Relaxed structures: amorphous Zr53Fe31Al16

A learned potential made each cell by melting and quenching, and DFT then relaxed it at 0 K.

A cell of the glass, with its volume free (16 Al, 31 Fe and 53 Zr atoms), relaxed in r2SCAN:
100
Lattice="12.2417 0 0 0 12.2417 0 0 0 12.2417" pbc="T T T"
Zr 12.075 3.6 0.031
Fe 10.155 11.115 0.032
Zr 3.563 11.877 0.053
Fe 2.896 2.336 0.159
Zr 4.213 6.427 0.21
Fe 8.797 8.646 0.446
Fe 7.749 10.87 0.392
Al 5.104 3.695 0.5
Al 6.696 1.177 0.69
Zr 11.704 8.673 0.69
Fe 9.634 4.491 1.112
Zr 7.237 6.019 1.151
Zr 9.716 1.838 1.315
Zr 1.084 1.085 1.538
Fe 4.099 9.319 1.583
Fe 5.67 11.294 1.726
Al 1.641 10.2 1.848
Zr 2.341 4.236 1.92
Al 11.78 5.798 1.925
Fe 7.327 3.459 2.002
Fe 11.514 11.212 2.067
Zr 2.006 7.338 2.249
Fe 9.899 9.549 2.417
Al 9.523 7.093 2.603
Zr 7.014 8.913 2.589
Fe 11.813 3.228 2.724
Fe 3.5 11.614 2.718
Zr 8.672 11.717 2.69
Zr 4.319 1.777 2.768
Fe 5.274 4.38 2.854
Fe 7.007 1.457 3.135
Zr 4.723 6.865 3.176
Zr 9.54 4.281 3.594
Al 11.272 0.881 3.7
Zr 12.044 8.395 3.921
Fe 1.239 11.566 3.907
Zr 3.755 9.493 4.111
Al 1.549 2.288 4.266
Zr 7.247 6.221 4.34
Zr 6.096 11.579 4.398
Fe 11.262 10.798 4.532
Zr 0.397 5.149 4.58
Zr 6.261 3.165 5.006
Zr 3.561 4.535 4.97
Zr 8.824 9.803 5.029
Al 2.34 7.22 5.068
Zr 8.618 1.358 5.199
Al 3.324 12.09 5.214
Fe 6.39 8.656 5.255
Al 11.281 2.779 5.417
Zr 9.747 6.824 5.857
Fe 3.435 2.108 5.96
Zr 1.622 9.863 6.231
Fe 10.379 12.206 6.203
Al 8.695 4.103 6.288
Fe 4.502 7.699 6.263
Zr 0.562 0.432 6.543
Fe 5.554 0.937 6.499
Zr 0.107 7.04 6.861
Fe 11.109 4.729 6.95
Zr 6.142 5.652 6.979
Zr 5.087 10.285 7.007
Zr 1.337 3.309 7.187
Zr 10.898 9.733 7.328
Zr 7.668 8.301 7.605
Zr 8.097 11.655 7.644
Zr 4.404 3.326 7.834
Zr 2.865 6.071 7.763
Zr 10.338 2.277 8.041
Zr 3.236 0.451 8.06
Fe 2.989 8.933 8.247
Zr 7.219 2.518 8.287
Fe 5.804 0.225 8.743
Zr 8.871 5.039 8.942
Al 10.26 7.454 8.896
Al 1.373 10.698 9.133
Zr 4.998 7.87 9.181
Zr 11.964 4.89 9.394
Fe 6.485 10.155 9.446
Zr 11.066 11.933 9.358
Zr 0.72 7.865 9.513
Fe 4.125 10.606 9.729
Zr 5.62 5.003 10.025
Zr 8.86 9.756 10.213
Zr 1.252 1.493 10.348
Fe 3.024 6.703 10.275
Fe 11.356 9.557 10.384
Zr 8.437 0.682 10.611
Zr 4.92 1.867 10.572
Fe 10.094 2.951 10.622
Zr 2.658 4.183 10.562
Al 7.533 7.144 10.593
Fe 6.037 11.768 11.069
Zr 7.779 3.624 11.528
Zr 2.545 9.008 11.475
Fe 11.222 1.016 11.572
Zr 10.152 6.389 11.624
Al 0.463 11.197 11.79
Al 1.102 6.276 11.943
Zr 5.801 9.175 11.933

A cell of the glass, with its volume free (16 Al, 31 Fe and 53 Zr atoms), relaxed in r2SCAN:
100
Lattice="12.2501 0 0 0 12.2501 0 0 0 12.2501" pbc="T T T"
Zr 4.935 2.742 0.018
Fe 5.195 5.709 0.108
Zr 9.96 5.685 0.06
Zr 10.588 9.159 0.251
Zr 7.53 0.902 0.63
Zr 2.896 7.078 0.62
Fe 0.77 1.448 0.735
Fe 2.124 4.023 0.756
Fe 1.075 9.164 0.877
Fe 9.403 3.217 0.974
Fe 11.971 11.483 1.11
Fe 10.704 1.478 1.342
Fe 4.927 0.2 1.423
Zr 7.2 4.167 1.429
Zr 7.503 7.317 1.372
Zr 5.194 9.708 1.401
Fe 7.755 9.981 1.42
Zr 2.448 11.299 1.724
Fe 4.302 4.384 1.911
Zr 9.65 11.516 2.14
Zr 11.902 3.792 2.209
Fe 4.971 7.028 2.17
Zr 12.048 6.983 2.258
Zr 2.771 2.14 2.437
Zr 5.715 1.844 3.083
Zr 12.183 9.822 3.148
Zr 0.027 0.758 3.347
Zr 2.481 5.457 3.318
Zr 8.906 2.19 3.426
Zr 9.301 8.783 3.434
Zr 3.262 8.602 3.464
Zr 9.533 5.456 3.619
Fe 6.341 8.596 3.616
Fe 4.427 11.524 3.726
Zr 6.212 5.414 3.797
Zr 7.151 11.469 3.777
Al 1.284 3.054 4.727
Al 2.058 10.906 4.652
Fe 10.168 11.881 4.703
Fe 12.184 5.37 4.783
Al 1.09 7.583 4.832
Fe 2.915 0.946 4.873
Zr 4.114 3.453 5.037
Fe 10.903 7.455 5.003
Fe 6.836 2.886 5.14
Fe 5.021 7.338 5.144
Zr 10.894 3.108 5.643
Fe 8.317 4.42 5.76
Zr 7.763 7.364 5.8
Zr 5.351 9.93 5.878
Al 8.714 10.236 6.002
Zr 11.745 9.709 6.103
Zr 0.057 0.298 6.231
Zr 5.358 0.896 6.218
Zr 8.648 0.943 6.471
Zr 3.089 5.889 6.455
Al 6.013 5.214 6.586
Al 10.266 5.754 6.699
Al 2.799 8.737 6.673
Fe 0.756 4.429 6.863
Al 2.894 11.498 7.047
Fe 9.857 8.239 7.121
Zr 2.165 2.065 7.411
Zr 0.485 7 7.527
Fe 4.2 3.713 7.592
Fe 7.097 11.191 7.687
Al 6.754 3.043 7.777
Al 5.462 7.432 7.807
Al 9.244 3.478 7.884
Fe 4.985 12.081 8.425
Al 7.722 8.841 8.524
Zr 10.102 10.889 8.583
Zr 11.229 1.74 8.717
Zr 8.092 5.934 8.707
Fe 0.439 12.105 8.682
Zr 1.102 9.743 8.802
Fe 2.273 4.515 8.865
Zr 4.642 9.906 8.939
Zr 11.533 4.596 9.131
Zr 7.559 0.682 9.428
Zr 4.612 2.068 9.474
Zr 10.758 7.729 9.529
Zr 5.378 5.01 9.556
Zr 2.887 7.084 9.555
Al 2.757 12.204 9.618
Zr 1.574 2.474 10.549
Zr 8.296 3.276 10.618
Zr 5.637 7.899 10.928
Al 8.441 7.719 10.972
Fe 0.685 8.296 11.04
Zr 7.847 10.416 11.016
Fe 3.316 4.714 11.08
Zr 0.644 11.292 11.218
Zr 10.154 0.404 11.323
Al 3.024 9.575 11.345
Zr 5.087 11.781 11.292
Fe 7.405 5.504 11.404
Zr 0.653 5.655 11.535
Al 11.281 3.115 11.596
Fe 2.998 0.934 12.099

A cell of the glass, with its volume free (16 Al, 31 Fe and 53 Zr atoms), relaxed in r2SCAN:
100
Lattice="12.2356 0 0 0 12.2356 0 0 0 12.2356" pbc="T T T"
Zr 1.064 2.644 0.021
Zr 7.609 11.99 0.044
Zr 4.853 7.47 0.168
Al 5.494 10.143 0.194
Fe 4.023 2.173 0.275
Zr 12.009 11.597 0.522
Fe 7.873 9.343 0.603
Fe 10.936 3.865 0.712
Zr 10.643 6.775 0.804
Zr 6.781 2.688 0.923
Fe 6.411 5.291 0.869
Zr 3.683 4.743 1.075
Fe 8.799 4.855 1.191
Al 0.889 5.324 1.169
Al 4.914 0.05 1.561
Fe 2.721 7.408 1.582
Fe 9.295 2.539 2.004
Zr 2.014 0.202 2.205
Zr 0.706 8.98 2.214
Zr 9.877 9.359 2.234
Al 11.67 1.786 2.377
Zr 7.503 7.132 2.445
Zr 9.298 12.193 2.423
Zr 6.818 10.226 2.758
Zr 3.727 9.352 2.927
Zr 4.047 2.337 3.02
Fe 5.664 4.271 3.008
Al 4.731 6.613 3.045
Al 1.579 3.55 3.11
Zr 11.204 4.622 3.282
Fe 9.842 6.854 3.419
Zr 8.178 4.149 3.592
Zr 1.831 6.434 3.613
Zr 6.97 1.16 3.73
Al 11.72 11.381 3.686
Fe 5.855 8.454 4.38
Fe 3.769 4.765 4.494
Fe 1.788 10.752 4.503
Zr 4.12 12.138 4.702
Al 8.39 8.425 4.921
Zr 11.4 8.516 4.911
Zr 1.033 1.29 4.979
Zr 9.986 1.867 4.957
Zr 6.518 5.836 5.418
Al 6.561 10.848 5.419
Zr 9.361 11.186 5.446
Fe 1.87 8.693 5.573
Zr 5.132 2.836 5.728
Al 3.932 7.062 5.676
Fe 4.204 9.68 5.672
Fe 2.289 3.479 5.785
Fe 8.19 3.61 5.975
Al 11.834 3.695 5.996
Zr 9.853 5.9 5.982
Zr 1.09 6.013 6.294
Fe 2.511 10.852 6.803
Zr 12.231 11 6.781
Zr 7.422 1.184 6.903
Zr 6.288 8.521 7.053
Fe 11.819 1.453 7.308
Zr 2.851 1.271 7.547
Fe 12.15 8.08 7.465
Zr 9.695 9.101 7.686
Fe 7.808 10.868 7.661
Zr 3.624 4.647 7.844
Fe 5.44 6.234 7.825
Zr 5.139 11.347 7.806
Al 6.622 3.959 7.865
Zr 9.709 3.335 7.978
Zr 3.112 8.421 8.086
Fe 11.276 5.487 8.179
Fe 5.231 1.965 8.53
Zr 7.978 6.304 8.501
Zr 0.889 3.538 8.574
Zr 9.868 0.137 8.801
Al 1.231 6.41 9.031
Al 2.765 11.122 9.364
Fe 7.397 12.142 9.621
Fe 5.678 7.502 9.678
Zr 0.33 9.638 9.678
Zr 0.52 0.667 9.849
Fe 3.678 6.505 9.921
Zr 10.625 7.288 9.913
Zr 7.013 9.689 10.012
Zr 7.407 2.233 10.053
Al 3.285 2.556 10.129
Fe 11.248 2.81 10.122
Fe 4.312 9.307 10.287
Zr 5.513 4.734 10.568
Zr 4.963 0.23 10.708
Zr 9.169 4.588 10.904
Fe 2.404 4.774 10.874
Al 12.06 5.059 10.939
Zr 9.845 10.079 11.177
Zr 7.846 7.157 11.559
Zr 1.659 7.381 11.581
Fe 2.479 0.538 11.79
Zr 10.017 1.583 11.852
Fe 11.904 9.082 12.12
Zr 2.598 10.21 12.168

A cell of the glass, with its volume free (16 Al, 31 Fe and 53 Zr atoms), relaxed in r2SCAN:
100
Lattice="12.2543 0 0 0 12.2543 0 0 0 12.2543" pbc="T T T"
Zr 3.982 4.865 0.319
Fe 6.386 3.747 0.415
Al 10.853 8.186 0.501
Zr 4.123 10.662 0.52
Al 6.036 8.481 0.616
Fe 9.128 2.913 0.719
Zr 4.796 1.632 0.856
Fe 6.419 6.135 0.927
Zr 7.058 11.326 0.876
Fe 1.088 11.648 0.982
Zr 9.868 0.381 1.232
Zr 11.478 3.53 1.166
Zr 1.162 6.03 1.223
Zr 1.571 9.108 1.481
Zr 1.989 2.638 1.571
Fe 11.166 10.388 1.843
Zr 8.643 5.159 1.933
Fe 10.95 6.03 1.947
Zr 8.638 8.762 2.289
Zr 7.452 2.106 2.401
Zr 4.023 7.092 2.54
Al 5.619 4.523 2.68
Fe 5.513 0.013 2.832
Zr 2.831 11.991 3.032
Al 11.516 8.123 3.074
Zr 12.211 0.665 3.239
Zr 5.43 9.685 3.181
Fe 2.821 4.851 3.448
Fe 0.532 10.265 3.545
Fe 1.628 7.21 3.644
Fe 7.599 11.278 3.648
Al 6.787 6.794 3.65
Fe 9.368 0.634 3.97
Zr 4.276 2.422 3.982
Zr 10.298 3.096 3.955
Fe 1.405 2.991 4.222
Zr 0.124 5.317 4.178
Al 2.79 9.266 4.373
Zr 9.558 6.554 4.585
Zr 10.362 10.371 4.643
Al 6.684 1.138 4.874
Zr 7.235 4.038 5.084
Fe 4.65 5.034 5.054
Zr 7.559 9.085 5.427
Zr 4.644 11.521 5.525
Zr 4.953 7.7 5.686
Zr 0.13 8.264 5.827
Zr 2.141 1.259 5.94
Fe 8.884 2.016 5.883
Al 11.19 0.715 6.002
Fe 2.855 3.837 6.137
Zr 1.205 11.038 6.051
Fe 7.562 6.346 6.176
Zr 2.314 6.424 6.28
Fe 9.592 4.116 6.547
Fe 11.066 5.895 6.54
Zr 8.191 11.924 6.692
Zr 0.152 3.504 6.895
Fe 3.316 9.468 6.915
Al 9.754 8.076 7.026
Zr 5.021 2.101 7.067
Zr 5.772 5.121 7.694
Al 5.717 10.073 7.702
Zr 10.953 10.516 7.858
Fe 10.13 1.712 8.039
Al 6.962 7.803 8.064
Fe 8.323 9.912 8.122
Zr 7.8 2.531 8.408
Zr 3.389 11.814 8.408
Fe 6.337 0.108 8.535
Al 2.53 2.39 8.598
Zr 8.861 5.862 8.594
Al 4.278 7.767 8.55
Zr 12.127 6.423 8.716
Zr 1.576 8.941 8.654
Zr 0.224 0.604 8.795
Fe 10.521 3.932 8.783
Zr 3.029 5.174 9.105
Fe 4.153 9.906 9.946
Zr 8.747 11.767 9.905
Zr 9.818 8.502 9.99
Zr 5.086 2.88 10.155
Zr 0.435 3.414 10.297
Zr 6.793 9.541 10.388
Zr 5.959 6.427 10.519
Zr 10.149 2.074 10.754
Al 5.406 12.17 10.763
Fe 1.421 5.818 10.951
Fe 0.425 8.011 11.041
Zr 8.053 4.449 11.134
Al 1.94 10.272 11.055
Zr 2.444 0.826 11.162
Fe 2.696 3.395 11.198
Zr 11.5 10.861 11.348
Zr 10.779 5.696 11.37
Zr 3.3 7.763 11.405
Al 7.392 1.624 11.619
Fe 8.28 7.343 11.963
Fe 0 1.166 12.233
Fe 8.985 9.853 12.165

A cell of the glass, with its volume free (16 Al, 31 Fe and 53 Zr atoms), relaxed in r2SCAN:
100
Lattice="12.233 0 0 0 12.233 0 0 0 12.233" pbc="T T T"
Fe 7.729 11.67 0.012
Zr 3.514 9.451 0.208
Zr 0.623 10.801 0.172
Zr 8.789 9.106 0.461
Zr 6.486 1.907 0.572
Fe 10.772 3.845 0.643
Fe 1.272 8.093 0.716
Zr 8.255 4.376 0.951
Zr 4.364 6.549 1.034
Zr 4.791 11.862 1.324
Fe 4.063 2.736 1.375
Zr 10.337 6.598 1.614
Al 10.27 11.184 1.624
Zr 0.809 3.176 1.673
Fe 7.371 6.706 1.721
Zr 9.728 1.756 2.246
Fe 5.857 4.173 2.291
Zr 6.134 8.918 2.362
Zr 0.982 6.185 2.481
Al 2.367 10.875 2.485
Zr 12.115 9.088 2.728
Zr 7.633 11.697 2.747
Zr 0.129 0.414 2.882
Al 10.752 4.307 3.226
Al 5.681 1.56 3.285
Zr 3.132 4.444 3.262
Fe 5.407 6.255 3.388
Zr 3.246 8.211 3.36
Zr 9.077 8.746 3.477
Zr 2.883 1.296 3.637
Fe 7.845 2.857 3.588
Zr 8.075 5.604 4.045
Fe 10.741 6.708 4.162
Fe 0.581 2.714 4.328
Zr 4.828 11.034 4.354
Zr 10.395 11.418 4.813
Fe 1.273 7.579 4.919
Zr 5.496 3.857 4.99
Zr 1.53 10.272 5.149
Zr 10.272 2.375 5.29
Zr 5.879 7.855 5.347
Al 7.54 10.207 5.329
Zr 0.313 5.241 5.523
Zr 7.596 0.803 5.761
Fe 4.868 1.309 5.767
Fe 7.842 3.525 5.845
Fe 8.581 7.776 5.814
Zr 3.457 6.029 5.933
Zr 11.222 8.46 5.936
Fe 3.259 11.995 6.074
Zr 0.771 0.766 6.263
Zr 2.694 3.04 6.313
Fe 3.791 9.273 6.412
Zr 9.588 5.303 6.76
Al 6.517 5.439 7.182
Fe 11.919 10.916 7.289
Fe 10.48 0.575 7.456
Zr 5.804 11.021 7.525
Zr 1.595 8.002 7.588
Al 6.179 2.483 7.668
Fe 4.304 7.397 7.811
Zr 9.04 10.576 7.764
Al 8.982 2.617 7.874
Zr 11.921 3.134 7.87
Fe 9.526 7.866 7.854
Fe 4.318 4.063 8.006
Al 2.228 10.716 7.997
Zr 6.955 8.203 8.187
Zr 3.821 0.777 8.347
Zr 1.917 4.978 8.835
Al 11.36 9.28 8.94
Fe 2.127 2.521 9.105
Zr 11.447 6.504 9.074
Al 8.519 6.12 9.31
Zr 0.533 0.344 9.527
Zr 7.618 0.694 9.48
Fe 10.316 1.373 9.645
Zr 4.361 9.261 9.581
Zr 4.871 5.8 9.775
Zr 7.264 3.796 10.078
Fe 9.205 8.49 10.104
Fe 1.199 9.75 10.103
Fe 7.356 10.167 10.134
Zr 10.299 3.952 10.274
Zr 4.649 2.562 10.398
Fe 2.853 11.333 10.482
Zr 2.116 7.373 10.595
Al 5.335 11.84 10.715
Fe 0.628 3.099 10.844
Zr 10.112 11.201 10.777
Zr 6.814 7.253 11.429
Fe 9.627 6.392 11.471
Al 11.431 8.357 11.53
Al 9.022 1.809 11.733
Al 0.048 5.625 11.813
Zr 2.723 4.431 11.898
Al 11.598 1.29 12.133
Zr 2.391 1.138 12.174
Fe 5.567 4.513 12.157
Fe 6.158 9.889 12.165

A cell of the glass, with its volume free (16 Al, 31 Fe and 53 Zr atoms), relaxed in r2SCAN:
100
Lattice="12.2454 0 0 0 12.2454 0 0 0 12.2454" pbc="T T T"
Fe 8.82 7.029 0.083
Zr 3.51 8.074 0.347
Zr 6.631 8.72 0.277
Fe 8.615 11.254 0.512
Zr 6.463 5.748 0.565
Fe 7.793 3.47 0.73
Al 12.01 4.586 0.687
Zr 11.241 7.36 0.803
Fe 1.639 6.291 0.93
Zr 1.621 11.376 1.171
Zr 10.141 2.267 1.281
Zr 5.211 2.881 1.29
Fe 11.359 9.963 1.259
Fe 2.982 1.424 1.374
Fe 4.027 5.525 1.406
Zr 4.821 11.884 1.36
Fe 9.189 9.093 1.561
Al 7.561 0.906 1.833
Zr 9.485 5.26 1.953
Al 1.05 8.626 2.248
Fe 5.225 7.651 2.369
Zr 2.025 3.762 2.487
Al 0.319 1.289 2.678
Zr 7.087 10.395 2.713
Zr 10.149 11.56 2.786
Zr 7.795 7.43 3.147
Al 2.894 6.731 3.16
Zr 3.554 9.672 3.202
Zr 7.745 3.324 3.398
Fe 5.582 1.228 3.49
Fe 11.198 3.572 3.497
Zr 0.117 5.962 3.518
Fe 4.177 3.187 3.756
Zr 5.44 5.493 3.915
Fe 10.183 1.516 4.032
Zr 3.011 0.792 4.076
Zr 10.814 8.693 4.128
Zr 0.716 11.043 4.257
Fe 5.251 11.335 4.344
Zr 7.764 0.432 4.713
Al 5.777 8.881 4.735
Fe 8.422 9.51 4.876
Zr 9.629 5.856 5.045
Al 1.565 8.167 4.953
Zr 0.333 1.971 5.441
Zr 2.601 4.694 5.411
Fe 3.947 7.44 5.374
Fe 7.379 4.843 5.623
Fe 11.787 4.325 5.822
Zr 5.699 2.862 5.871
Zr 9.369 2.911 6.071
Zr 3.362 10.303 6.17
Zr 10.341 11.675 6.189
Fe 5.103 0.271 6.285
Zr 7.309 7.337 6.507
Al 0.154 9.59 6.686
Fe 0.821 12.072 6.678
Zr 6.919 10.659 6.803
Al 5.041 5.653 6.866
Zr 11.913 6.63 6.881
Fe 8.103 0.908 7.133
Zr 2.847 1.22 7.481
Zr 2.59 7.005 7.563
Fe 9.335 6.157 7.7
Zr 9.708 8.784 7.658
Al 1.157 3.996 7.807
Al 5.022 8.483 7.839
Al 10.677 4.2 8.248
Zr 7.329 4.395 8.175
Zr 11.852 1.236 8.618
Zr 6.176 1.312 8.66
Zr 3.885 3.793 8.68
Zr 1.742 10.867 8.764
Al 4.639 11.064 8.754
Al 9.063 2.262 8.91
Fe 0.415 8.424 8.902
Fe 7.119 9.49 9.039
Fe 11.402 10.586 8.975
Zr 8.953 11.673 9.139
Fe 3.005 8.7 9.617
Fe 1.831 2.315 9.71
Zr 7.714 7.195 9.777
Zr 10.917 6.754 9.914
Zr 4.807 6.338 9.97
Al 0.004 4.012 10.303
Zr 1.638 6.374 10.329
Fe 5.176 8.983 10.371
Al 5.992 3.648 10.736
Fe 1.347 12.221 10.811
Zr 3.888 1.088 10.896
Fe 10.593 2.218 10.863
Zr 9.561 9.312 11.036
Zr 6.461 11.223 11.004
Zr 9.21 4.521 11.056
Fe 3.481 10.547 11.249
Zr 0.703 9.306 11.342
Zr 7.892 1.517 11.367
Zr 11.01 11.975 11.6
Zr 3.052 4.179 11.698
Zr 0.859 2.007 12.151
